Crystal record: CsPo (Fm-3m)

This crystal was built from CsPo (Pbam; itself a constructed crystal) by relaxing it anew from the rocksalt structure.

r2SCAN: meta-GGA DFT (VASP), gave the structure
PBEsol: plane-wave DFT (VASP), relaxed for itself
r2SCAN+SOC: meta-GGA DFT (VASP), at the r2SCAN geometry
TASK: meta-GGA DFT (VASP), at the r2SCAN geometry

Computing times, on virtual CPUs of a shared Intel Xeon server
Method | k-points | One run
r2SCAN (VASP) | 9×9×9 | 65 s on 1 CPU
PBEsol (VASP) | 9×9×9 | 23 s on 1 CPU
r2SCAN+SOC (VASP) | 9×9×9 | 7.2 min on 1 CPU
TASK (VASP) | 9×9×9 | 57 s on 1 CPU
One run is the wall time to compute the 2-atom cell from scratch, at fixed geometry with those k-points, plus any analysis of its bands, orbitals and charges, which differs between methods.

Spin-orbit coupling splits the 6p bands of Po by 2 eV or more, so the gaps, masses and densities of states of a method without it are rough. The Fermi velocity is from interpolated bands, which at times puts it 10 to 20% too low. TASK is a meta-GGA for band gaps, whose exchange depends strongly on the kinetic energy density, with LDA correlation. The density of states is a broadened average over interpolated bands, and can be 20% or more from the value at the Fermi level itself.

Property | r2SCAN | PBEsol | r2SCAN+SOC | TASK
Formation energy (eV/atom) | −0.440 | −0.239 | n/a | n/a
Volume per atom (Å³) | 61.04 | 56.30 | n/a | n/a
Density of states at E_F (states/eV per atom) | 3.77 | 3.23 | 2.35 | 4.19
Highest phonon at Γ (cm⁻¹) | n/a | 68 | n/a | n/a
Mean Fermi velocity (10⁵ m/s) | 1.3 | 1.7 | 1.5 | 1.1

It has no band gap in r2SCAN, and the states at the Fermi level are mainly Po p. The hybrid HSE06 in the program VASP has no result, as it failed a test of convergence. The machine-learned potential PET-MAD-S 1.6 has no result, as it shrinks the cell's volume by over 3%, and such a cell with this element isn't given.

At 0 K, PBEsol finds almost no stiffness against one strain. In r2SCAN another structure, of space group Pbam, lies 514 meV/atom lower.

The crystal is cubic (Fm-3m). Its primitive cell in POSCAR format:
CsPo
1.0
0 3.9373 3.9373
3.9373 0 3.9373
3.9373 3.9373 0
Cs Po
1 1
Direct
0 0 0
0.5 0.5 0.5